Relaxed structures from a DFT study of Ir on Si's site in Si (Fd-3m)

They can include metastable forms and reference structures, such as a clean host or a free molecule. Learned potentials proposed many of the starting structures, and made any amorphous part.

A periodic cell (IrSi255, net moment 1 μB), relaxed in DD-r2SCAN (8.5% exact exchange):
256
Lattice="-10.8755 10.8755 10.8755 10.8755 -10.8755 10.8755 10.8755 10.8755 -10.8755" pbc="T T T"
Si 9.513 6.798 -6.8
Si 12.226 9.511 -6.792
Si 16.314 5.433 -5.435
Si 8.156 8.166 -5.447
Si 13.592 8.155 -5.436
Si 10.871 10.877 -5.436
Si 4.08 4.077 -4.075
Si 6.795 6.812 -4.092
Si 12.234 6.797 -4.077
Si 9.513 9.519 -4.078
Si 6.795 12.235 -4.078
Si 4.076 14.955 -4.078
Si 5.444 2.721 -2.714
Si 16.313 2.716 -2.717
Si 2.719 5.437 -2.718
Si 13.598 5.439 -2.72
Si 8.164 5.461 -2.742
Si 5.435 8.157 -2.72
Si 10.877 8.162 -2.721
Si 8.154 10.876 -2.718
Si 5.435 13.595 -2.719
Si 2.72 16.316 -2.717
Si 14.952 1.357 -1.359
Si 1.36 4.077 -1.358
Si 6.803 4.108 -1.389
Si 12.24 4.082 -1.363
Si 17.671 4.076 -1.357
Si 4.08 6.794 -1.358
Si 9.519 6.804 -1.363
Si 1.358 9.515 -1.36
Si 6.795 9.516 -1.36
Si 4.073 12.234 -1.364
Si 9.514 12.234 -1.358
Si 1.36 14.954 -1.36
Si 4.11 1.366 -1.325
Si 8.2 2.776 -0.058
Si 0 0.001 0.001
Si 10.866 0.008 0
Si 2.719 2.718 0.002
Si 13.593 2.719 0
Si 0.001 5.437 0
Si 5.444 5.433 -0.002
Si 10.892 5.456 -0.007
Si 2.72 8.154 -0.001
Si 8.156 8.158 0
Si 0 10.874 0
Si 5.434 10.875 -0.002
Si 2.718 13.593 -0.001
Si 2.715 19.029 0.003
Si 5.472 0.031 0.105
Ir 6.868 1.421 1.298
Si 4.071 -1.368 1.377
Si 14.95 -1.359 1.359
Si 20.39 -1.359 1.358
Si 9.479 -1.33 1.355
Si 1.361 1.357 1.362
Si 12.231 1.361 1.358
Si 17.671 1.361 1.358
Si 4.11 4.044 1.353
Si -1.36 4.078 1.36
Si 9.535 4.101 1.351
Si 14.952 4.078 1.362
Si 1.372 6.784 1.359
Si 6.798 6.796 1.358
Si 12.245 6.808 1.361
Si -1.355 9.511 1.36
Si 4.078 9.514 1.359
Si 9.516 9.516 1.362
Si 1.359 12.233 1.359
Si 6.798 12.234 1.358
Si -1.361 14.953 1.36
Si 4.078 14.952 1.358
Si 1.356 17.669 1.361
Si 10.854 -2.7 2.718
Si 16.311 -2.718 2.718
Si 2.709 -0.008 2.727
Si 8.047 0.022 2.698
Si 13.591 0.002 2.717
Si 19.032 0.003 2.716
Si 5.471 2.613 2.688
Si 0 2.718 2.718
Si 10.866 2.72 2.711
Si 16.312 2.721 2.722
Si -2.719 5.438 2.721
Si 2.739 5.417 2.717
Si 8.157 5.432 2.712
Si 13.592 5.438 2.721
Si 0.008 8.148 2.719
Si 5.439 8.155 2.717
Si 10.876 8.157 2.721
Si -2.717 10.872 2.72
Si 2.719 10.874 2.718
Si 8.158 10.875 2.722
Si -0.002 13.592 2.718
Si 5.44 13.594 2.717
Si 2.716 16.309 2.718
Si -0.004 19.031 2.718
Si 9.48 1.364 4.049
Si 6.804 4.045 4.049
Si 9.512 -4.076 4.078
Si 14.949 -4.076 4.078
Si 6.779 -1.376 4.095
Si 12.227 -1.356 4.075
Si 17.67 -1.353 4.073
Si 4.071 1.342 4.087
Si -1.361 1.361 4.078
Si 14.95 1.36 4.078
Si -4.08 4.083 4.083
Si 1.364 4.074 4.077
Si 12.228 4.076 4.075
Si -1.359 6.796 4.08
Si 4.082 6.79 4.075
Si 9.514 6.793 4.076
Si -4.078 9.516 4.08
Si 1.361 9.513 4.078
Si 6.797 9.514 4.079
Si -1.36 12.233 4.079
Si 4.082 12.233 4.074
Si -4.081 14.954 4.079
Si 1.359 14.951 4.076
Si 4.073 17.663 4.084
Si 10.874 -5.436 5.437
Si 16.311 -5.436 5.437
Si 8.155 -2.728 5.447
Si 13.588 -2.717 5.436
Si 10.854 0.001 5.419
Si 16.311 0.001 5.437
Si -2.72 2.72 5.438
Si 2.715 2.716 5.442
Si 8.155 2.718 5.439
Si 13.59 2.72 5.436
Si -5.439 5.445 5.446
Si 0.003 5.436 5.436
Si 5.439 5.418 5.419
Si 10.873 5.437 5.437
Si -2.718 8.158 5.44
Si 2.72 8.151 5.436
Si 8.158 8.154 5.437
Si -5.436 10.877 5.44
Si 0 10.873 5.438
Si 5.438 10.874 5.438
Si -2.719 13.595 5.437
Si 2.725 13.594 5.431
Si 0.001 16.315 5.433
Si 5.429 -0.009 5.45
Si 9.516 -6.797 6.797
Si 6.795 -4.085 6.804
Si 12.234 -4.079 6.798
Si 4.073 -1.365 6.808
Si 9.512 -1.359 6.795
Si 14.949 -1.359 6.796
Si 1.356 1.358 6.801
Si 6.794 1.357 6.798
Si 12.221 1.36 6.786
Si -1.359 4.079 6.797
Si 4.079 4.074 6.794
Si 9.515 4.078 6.798
Si -4.078 6.809 6.81
Si 1.359 6.797 6.798
Si 6.798 6.785 6.786
Si 12.234 6.797 6.798
Si -6.794 9.52 6.804
Si -1.362 9.518 6.801
Si 4.077 9.513 6.796
Si 9.517 9.515 6.799
Si -4.077 12.237 6.799
Si 1.37 12.233 6.786
Si 6.797 12.233 6.798
Si -1.357 14.958 6.79
Si 4.08 14.951 6.798
Si 13.585 0 8.149
Si 5.437 8.148 8.149
Si 0.017 13.602 8.138
Si 10.877 -8.157 8.158
Si 8.157 -5.442 8.161
Si 5.438 -2.721 8.162
Si 10.874 -2.718 8.155
Si 2.716 0.001 8.161
Si 8.156 0 8.157
Si -0.003 2.72 8.159
Si 5.438 2.719 8.157
Si 10.874 2.719 8.156
Si -2.719 5.439 8.157
Si 2.72 5.437 8.154
Si 8.157 5.437 8.156
Si -5.436 8.176 8.177
Si -0.002 8.157 8.158
Si 10.878 8.158 8.158
Si -8.136 10.878 8.178
Si -2.718 10.883 8.162
Si 2.717 10.874 8.156
Si 8.156 10.874 8.157
Si 9.516 -9.517 9.516
Si 4.08 -4.079 9.52
Si 9.516 -4.078 9.516
Si 1.359 -1.357 9.519
Si 6.798 -1.359 9.518
Si 4.078 1.361 9.518
Si 9.516 1.359 9.517
Si -4.079 4.078 9.515
Si 1.36 4.079 9.516
Si 6.796 4.079 9.517
Si -6.796 6.801 9.52
Si -1.361 6.797 9.517
Si 4.076 6.797 9.515
Si 9.516 6.798 9.516
Si -9.512 9.518 9.52
Si -4.072 9.546 9.55
Si 1.353 9.519 9.519
Si 6.796 9.511 9.512
Si -1.34 12.243 9.494
Si 8.157 -8.157 10.876
Si 5.437 -5.439 10.879
Si 2.725 -2.712 10.876
Si 8.157 -2.72 10.877
Si -0.002 0.001 10.878
Si 5.44 0.003 10.876
Si -2.72 2.719 10.876
Si 2.718 2.72 10.877
Si 8.156 2.719 10.875
Si -5.437 5.438 10.876
Si -0.001 5.439 10.875
Si 5.435 5.439 10.876
Si 10.873 5.436 10.875
Si -2.721 8.155 10.877
Si 2.714 8.159 10.874
Si 8.155 8.156 10.875
Si 5.436 10.873 10.874
Si 6.797 -4.079 12.237
Si 4.082 -1.355 12.237
Si 1.359 1.36 12.237
Si 6.798 1.361 12.236
Si -1.36 4.078 12.236
Si 4.073 4.083 12.236
Si -4.081 6.797 12.238
Si 1.345 6.809 12.234
Si 6.795 6.798 12.235
Si 5.438 -2.719 13.596
Si 2.719 0.001 13.596
Si 0 2.719 13.596
Si 5.434 2.721 13.595
Si -2.72 5.437 13.594
Si 2.709 5.446 13.594
Si 8.154 5.437 13.594
Si -5.446 8.144 13.604
Si 4.077 -4.077 14.957
Si 1.361 -1.359 14.958
Si -1.355 1.359 14.959
Si 4.078 1.36 14.956
Si -4.077 4.077 14.954
Si 1.358 4.079 14.956
Si 2.72 -2.717 16.319
Si 0.008 0 16.322
Si -2.719 2.718 16.315
Si 2.72 2.72 16.316
Si 1.372 1.36 17.686

A periodic cell (IrSi255, charge -1), relaxed in DD-r2SCAN (8.5% exact exchange):
256
Lattice="-10.8755 10.8755 10.8755 10.8755 -10.8755 10.8755 10.8755 10.8755 -10.8755" pbc="T T T"
Si 8.155 10.875 -8.157
Si 9.509 6.793 -6.792
Si 6.796 9.514 -6.796
Si 12.222 9.512 -6.794
Si 5.434 5.43 -5.418
Si 10.874 5.436 -5.434
Si 8.153 8.155 -5.432
Si 13.592 8.155 -5.439
Si 5.436 10.875 -5.438
Si 10.87 10.876 -5.437
Si 9.518 4.081 -4.069
Si 14.958 4.077 -4.077
Si 6.799 6.796 -4.068
Si 12.236 6.799 -4.077
Si 9.514 9.521 -4.077
Si 6.797 12.235 -4.078
Si 4.079 14.949 -4.077
Si 4.094 4.062 -4.039
Si 5.453 2.702 -2.657
Si 10.873 2.723 -2.706
Si 16.314 2.718 -2.716
Si 2.719 5.437 -2.711
Si 8.16 5.436 -2.706
Si 13.604 5.442 -2.722
Si 5.434 8.157 -2.717
Si 10.879 8.166 -2.721
Si 8.155 10.877 -2.716
Si 5.438 13.593 -2.716
Si 14.954 1.357 -1.358
Si 1.361 4.074 -1.353
Si 12.247 4.089 -1.361
Si 4.082 6.795 -1.353
Si 9.527 6.81 -1.361
Si 6.795 9.517 -1.358
Si 4.071 12.233 -1.363
Si 4.067 17.66 -1.361
Si 4.087 1.318 -1.312
Si 9.506 1.4 -1.312
Si 6.838 4.069 -1.311
Si 10.871 0.009 0
Si 21.747 -0.002 0.001
Si 2.722 2.71 0
Si 13.597 2.721 0.001
Si 0 5.44 -0.002
Si 5.446 5.433 0
Si 10.953 5.516 -0.01
Si 2.716 8.155 -0.002
Si 8.158 8.16 0.001
Si 5.432 10.875 0
Si 2.713 13.59 0.001
Si 5.435 16.31 0.001
Si 2.64 18.954 -0.01
Si 5.326 -0.11 0.135
Si 8.267 2.829 0.136
Ir 6.797 1.359 1.117
Si 9.47 -1.314 1.352
Si 1.359 1.353 1.361
Si 12.234 1.366 1.361
Si 17.672 1.359 1.357
Si 4.123 4.033 1.352
Si -1.359 4.083 1.362
Si 14.957 4.082 1.359
Si 9.633 4.196 1.366
Si 1.373 6.783 1.361
Si 6.803 6.797 1.361
Si 12.286 6.849 1.362
Si -1.356 9.512 1.362
Si 4.073 9.515 1.362
Si 9.519 9.52 1.359
Si 1.353 12.232 1.362
Si 6.797 12.235 1.357
Si 4.074 14.95 1.359
Si 1.307 17.621 1.362
Si 8.03 0.127 2.593
Si 5.564 2.592 2.593
Si 10.846 -2.69 2.708
Si 16.311 -2.725 2.724
Si 2.707 -0.02 2.719
Si 13.592 0.001 2.716
Si 0.001 2.718 2.716
Si 10.887 2.738 2.719
Si 16.314 2.72 2.719
Si -2.718 5.443 2.724
Si 2.747 5.409 2.708
Si 8.176 5.449 2.719
Si 13.604 5.447 2.721
Si 0.008 8.148 2.722
Si 5.438 8.155 2.716
Si 10.884 8.167 2.721
Si -2.717 10.873 2.726
Si 2.713 10.874 2.724
Si 8.157 10.877 2.719
Si -0.008 13.587 2.726
Si 5.436 13.593 2.719
Si -2.727 16.306 2.726
Si 2.709 16.303 2.721
Si -0.011 19.023 2.721
Si 6.793 -1.321 4.017
Si 4.115 1.355 4.018
Si 9.478 1.364 4.018
Si 6.801 4.04 4.017
Si 9.51 -4.068 4.072
Si 14.952 -4.084 4.089
Si 12.224 -1.354 4.072
Si -1.36 1.361 4.076
Si 14.954 1.358 4.076
Si -4.078 4.08 4.08
Si 1.369 4.073 4.072
Si 12.246 4.083 4.082
Si -1.359 6.802 4.089
Si 4.083 6.787 4.072
Si 9.52 6.809 4.082
Si -4.075 9.52 4.092
Si 1.354 9.515 4.089
Si 6.795 9.516 4.076
Si -1.364 12.231 4.092
Si 4.076 12.234 4.08
Si 1.355 14.947 4.083
Si -4.082 14.95 4.092
Si 4.073 17.661 4.082
Si 10.872 -5.43 5.435
Si 8.141 -2.694 5.404
Si 13.586 -2.716 5.435
Si 5.433 -0.004 5.414
Si 10.85 0.015 5.404
Si -2.719 2.719 5.438
Si 2.743 2.704 5.404
Si 8.16 2.723 5.414
Si 13.598 2.718 5.438
Si -5.435 5.439 5.443
Si 0.007 5.435 5.435
Si 5.452 5.413 5.404
Si 10.876 5.439 5.436
Si 2.721 8.149 5.435
Si 8.155 8.161 5.438
Si 5.437 10.875 5.438
Si 2.717 13.592 5.443
Si 5.438 16.309 5.438
Si -2.716 8.164 5.458
Si -5.435 10.879 5.456
Si -0.008 10.873 5.458
Si -2.723 13.591 5.456
Si 9.516 -6.794 6.796
Si 6.8 -4.065 6.78
Si 12.236 -4.08 6.799
Si 4.082 -1.356 6.787
Si 9.509 -1.353 6.774
Si 14.95 -1.36 6.796
Si 1.372 1.362 6.78
Si 6.797 1.359 6.772
Si 12.221 1.356 6.78
Si -1.356 4.079 6.796
Si 4.084 4.072 6.774
Si 9.512 4.074 6.788
Si -4.082 6.798 6.807
Si 1.358 6.798 6.799
Si 6.794 6.784 6.78
Si 12.233 6.796 6.798
Si -6.8 9.514 6.806
Si -1.376 9.532 6.837
Si 4.077 9.512 6.796
Si 9.51 9.518 6.798
Si -4.079 12.235 6.828
Si 1.358 12.238 6.807
Si 6.797 12.235 6.798
Si 8.155 -5.428 8.148
Si 5.441 -2.714 8.148
Si 10.869 -2.712 8.144
Si 2.723 0.004 8.148
Si 8.153 0.003 8.141
Si 13.585 0.001 8.148
Si 0.009 2.718 8.148
Si 5.44 2.716 8.141
Si 10.87 2.715 8.148
Si 2.725 5.431 8.144
Si 8.152 5.433 8.148
Si 5.438 8.147 8.148
Si 10.875 -8.153 8.158
Si -2.716 5.438 8.158
Si 13.59 5.428 8.154
Si -5.442 8.158 8.17
Si -0.002 8.158 8.165
Si 10.865 8.153 8.154
Si -8.156 10.871 8.169
Si -2.736 10.892 8.219
Si 2.719 10.872 8.158
Si 8.155 10.877 8.16
Si 9.514 -9.514 9.518
Si 6.799 -6.791 9.513
Si 4.087 -4.07 9.513
Si 9.517 -4.074 9.511
Si 1.367 -1.35 9.513
Si 6.801 -1.355 9.509
Si 12.23 -1.361 9.512
Si -1.354 1.361 9.513
Si 4.082 1.364 9.509
Si 9.511 1.355 9.509
Si -4.077 4.077 9.518
Si 1.363 4.08 9.511
Si 6.792 4.074 9.509
Si 12.226 4.069 9.513
Si -1.365 6.8 9.523
Si 4.077 6.793 9.511
Si 9.506 6.789 9.513
Si 1.357 9.521 9.523
Si 6.795 9.51 9.513
Si 12.222 9.505 9.515
Si -4.12 9.526 9.564
Si 8.156 -8.151 10.876
Si 5.441 -5.432 10.876
Si 2.754 -2.684 10.874
Si 8.158 -2.715 10.873
Si 0.005 0.004 10.876
Si 5.448 0.011 10.871
Si 10.871 -0.002 10.873
Si -2.714 2.719 10.876
Si 2.722 2.72 10.873
Si 8.145 2.708 10.871
Si 0.001 5.439 10.873
Si 5.436 5.434 10.873
Si 10.84 5.402 10.874
Si -2.729 8.161 10.876
Si 2.717 8.155 10.873
Si 8.152 8.151 10.876
Si 5.437 10.87 10.876
Si 6.8 -4.073 12.237
Si 4.1 -1.337 12.24
Si 1.364 1.363 12.237
Si 6.797 1.359 12.24
Si -1.355 4.079 12.237
Si 4.073 4.083 12.238
Si 9.493 4.056 12.24
Si -4.085 6.797 12.236
Si 1.344 6.812 12.237
Si 6.793 6.792 12.237
Si -6.915 9.399 12.241
Si 4.077 9.511 12.237
Si 9.512 9.512 12.234
Si 5.445 -2.711 13.601
Si 2.726 0.007 13.601
Si 0.005 2.721 13.6
Si 5.435 2.721 13.601
Si -2.72 5.44 13.591
Si 2.71 5.446 13.597
Si -5.458 8.145 13.594
Si 4.085 -4.074 14.959
Si 1.363 -1.353 14.959
Si -1.358 1.36 14.955
Si 4.081 1.363 14.968
Si -4.077 4.078 14.952
Si 1.364 4.08 14.964
Si 2.72 -2.718 16.317
Si 0 0.003 16.318
Si -2.719 2.72 16.313
Si 2.726 2.722 16.333
Si 1.36 1.357 17.682

A periodic cell (IrSi255, charge +1), relaxed in r2SCAN:
256
Lattice="-10.8885 10.8885 10.8885 10.8885 -10.8885 10.8885 10.8885 10.8885 -10.8885" pbc="T T T"
Si 9.526 9.528 -9.526
Si 8.165 10.889 -8.166
Si 9.523 6.802 -6.804
Si 6.804 9.528 -6.805
Si 12.247 9.526 -6.805
Si 6.805 14.97 -6.804
Si 8.163 8.165 -5.445
Si 13.609 8.166 -5.446
Si 5.446 10.887 -5.441
Si 10.887 10.888 -5.446
Si 5.446 16.328 -5.44
Si 9.526 4.083 -4.083
Si 14.972 4.087 -4.079
Si 6.804 6.805 -4.083
Si 12.248 6.805 -4.085
Si 4.082 9.528 -4.083
Si 9.526 9.527 -4.085
Si 6.808 12.251 -4.079
Si 4.082 14.97 -4.082
Si 5.441 2.72 -2.721
Si 16.33 2.723 -2.72
Si 8.164 5.443 -2.723
Si 13.605 5.448 -2.718
Si 5.442 8.165 -2.724
Si 10.884 8.163 -2.726
Si 2.721 10.889 -2.722
Si 8.169 10.884 -2.718
Si 5.444 13.609 -2.72
Si 2.726 16.337 -2.726
Si 4.082 1.361 -1.357
Si 9.523 1.362 -1.364
Si 14.97 1.36 -1.361
Si 1.359 4.084 -1.359
Si 6.804 4.083 -1.361
Si 12.248 4.081 -1.361
Si 4.083 6.802 -1.364
Si 9.526 6.805 -1.361
Si 1.361 9.528 -1.361
Si 6.802 9.527 -1.361
Si 4.081 12.249 -1.361
Si -0.002 0.001 0.002
Si 5.444 -0.001 0.002
Si 16.334 0.001 -0.002
Si 2.72 2.723 0.002
Si 8.163 2.721 -0.001
Si 13.609 2.72 0
Si -0.002 5.446 0.002
Si 5.442 5.442 -0.001
Si 10.884 5.44 -0.003
Si 16.329 5.444 0.003
Si 2.72 8.164 -0.002
Si 8.161 8.163 -0.003
Si 13.591 8.171 0.005
Si 0.001 10.889 0
Si 5.441 10.888 0
Si 10.892 10.87 0.005
Si 2.722 13.613 -0.002
Si 8.165 13.608 0.003
Si 0 16.335 -0.001
Si 4.084 -1.362 1.362
Si 9.526 -1.36 1.362
Si 14.972 -1.361 1.36
Si 1.359 1.363 1.362
Si 6.804 1.361 1.362
Si 12.247 1.361 1.36
Si 17.693 1.36 1.362
Si 4.082 4.083 1.362
Si 9.526 4.081 1.361
Si 14.97 4.08 1.362
Si 1.361 6.805 1.362
Si 6.802 6.805 1.361
Si 12.248 6.796 1.361
Si -1.359 9.528 1.362
Si 4.082 9.526 1.36
Si 9.517 9.527 1.361
Si 6.8 12.249 1.362
Si 1.36 12.251 1.36
Si -1.36 14.972 1.361
Si 4.081 14.972 1.362
Si 1.36 17.694 1.362
Si 5.446 -2.725 2.723
Si 10.887 -2.72 2.723
Si 16.332 -2.72 2.722
Si 2.721 0 2.722
Si 8.165 0 2.723
Si 13.609 0 2.723
Si -0.004 2.725 2.724
Si 5.446 2.725 2.721
Si 10.887 2.72 2.722
Si 16.332 2.72 2.723
Si -2.727 5.448 2.727
Si 2.721 5.444 2.723
Si 8.169 5.448 2.718
Si 13.609 5.439 2.723
Si 0.001 8.166 2.723
Si 5.441 8.166 2.722
Si 10.892 8.171 2.704
Si -2.718 10.889 2.722
Si 2.721 10.889 2.723
Si 8.16 10.889 2.723
Si 0.001 13.611 2.722
Si 5.441 13.611 2.723
Si 2.721 16.333 2.722
Si -0.004 19.052 2.722
Si 4.082 -4.083 4.083
Si 9.526 -4.081 4.084
Si 14.97 -4.08 4.083
Si 6.804 -1.361 4.083
Si 12.247 -1.361 4.085
Si -1.362 1.361 4.083
Si 4.083 1.363 4.083
Si 9.526 1.36 4.084
Si 14.972 1.361 4.085
Si 1.36 4.083 4.083
Si 6.808 4.087 4.085
Si 12.249 4.08 4.083
Si -1.36 6.805 4.084
Si 4.081 6.805 4.084
Si 9.53 6.81 4.089
Si 14.971 6.796 4.084
Si -4.075 9.527 4.084
Si 1.36 9.526 4.085
Si 6.801 9.528 4.083
Si -1.359 12.249 4.083
Si 9.517 12.25 4.084
Si 4.082 12.251 4.085
Si -4.088 14.968 4.089
Si 1.361 14.972 4.083
Si 6.802 14.972 4.084
Si 5.442 -5.442 5.446
Si 10.884 -5.44 5.448
Si 16.329 -5.444 5.442
Si 8.163 -2.721 5.446
Si 13.609 -2.72 5.445
Si 5.444 0.001 5.443
Si 10.885 0.001 5.447
Si -2.721 2.721 5.446
Si 2.722 2.723 5.443
Si 8.167 2.723 5.443
Si 13.61 2.72 5.445
Si 0 5.442 5.446
Si 5.444 5.446 5.443
Si 10.89 5.444 5.442
Si -2.719 8.163 5.448
Si 2.722 8.164 5.447
Si 8.165 8.169 5.442
Si 0.001 10.888 5.445
Si 5.441 10.889 5.445
Si -2.723 13.608 5.442
Si 2.72 13.613 5.447
Si 8.161 13.614 5.448
Si -0.002 16.331 5.443
Si 9.526 -6.805 6.806
Si 6.804 -4.083 6.806
Si 12.248 -4.081 6.806
Si 4.082 -1.361 6.802
Si 9.523 -1.362 6.809
Si 1.36 1.361 6.802
Si 6.805 1.362 6.804
Si 12.248 1.36 6.806
Si -1.362 4.083 6.806
Si 4.082 4.084 6.804
Si 9.526 4.084 6.806
Si -4.084 6.805 6.806
Si 1.359 6.802 6.809
Si 6.805 6.805 6.806
Si 12.243 6.81 6.801
Si -6.806 9.527 6.815
Si -1.36 9.527 6.806
Si 4.081 9.528 6.806
Si 9.53 9.522 6.801
Si 1.361 12.25 6.806
Si -4.088 12.255 6.802
Si 6.802 12.25 6.806
Si -6.801 14.967 6.801
Si 10.884 -8.163 8.171
Si 8.164 -5.443 8.168
Si 13.605 -5.448 8.163
Si 5.441 -2.72 8.166
Si 10.886 -2.721 8.169
Si 2.721 0 8.161
Si 8.161 0.005 8.171
Si 0.001 2.72 8.166
Si 5.446 2.726 8.162
Si 10.889 2.723 8.165
Si -2.722 5.443 8.168
Si 2.726 5.44 8.171
Si 8.166 5.446 8.166
Si -5.442 8.163 8.171
Si 0 8.165 8.169
Si 5.444 8.168 8.165
Si 10.89 8.169 8.167
Si -8.167 10.889 8.172
Si -2.727 10.884 8.163
Si 2.721 10.889 8.167
Si 8.169 10.893 8.163
Si -0.002 13.609 8.165
Si 9.526 -9.527 9.53
Si 6.804 -6.805 9.528
Si 4.087 -4.079 9.532
Si 9.526 -4.083 9.528
Si 1.36 -1.361 9.519
Si 6.8 -1.366 9.532
Si -1.358 1.366 9.532
Si 4.083 1.361 9.519
Si 9.528 1.362 9.527
Si -4.084 4.083 9.528
Si 1.355 4.079 9.532
Si 6.805 4.084 9.528
Si 12.247 4.087 9.524
Si -6.806 6.805 9.53
Si -1.362 6.805 9.528
Si 4.082 6.807 9.527
Si 9.526 6.805 9.527
Si -9.528 9.528 9.531
Si -4.084 9.527 9.53
Si 1.36 9.528 9.528
Si 6.808 9.526 9.524
Si 8.163 -8.165 10.89
Si 8.166 -2.72 10.891
Si 5.439 0.018 10.893
Si 2.739 2.718 10.893
Si 8.17 2.725 10.886
Si -5.444 5.442 10.89
Si 0.002 5.445 10.891
Si 5.446 5.449 10.886
Si -8.167 8.166 10.891
Si -2.721 8.165 10.89
Si 2.722 8.168 10.888
Si 8.167 8.168 10.888
Si -0.004 10.888 10.886
Si 9.523 -6.802 12.249
Si 6.8 -4.079 12.245
Si 6.813 1.362 12.25
Si -1.358 4.079 12.245
Si 4.083 4.092 12.249
Si -4.081 6.802 12.249
Si 6.805 6.807 12.25
Si 4.062 -1.341 12.269
Si 1.379 1.342 12.269
Si 1.36 6.809 12.25
Si 5.439 -2.718 13.629
Ir 2.721 0 13.611
Si 0.003 2.718 13.629
Si 5.439 2.718 13.593
Si -2.719 5.44 13.616
Si 2.721 5.45 13.611
Si 8.161 5.44 13.606
Si 1.379 -1.342 14.953
Si 4.062 1.341 14.952
Si 1.36 4.092 14.972
Si 2.739 -2.718 16.329
Si 0.003 0.018 16.329
Si 5.439 -0.018 16.329
Si 2.703 2.718 16.329
Si 1.359 1.362 17.703
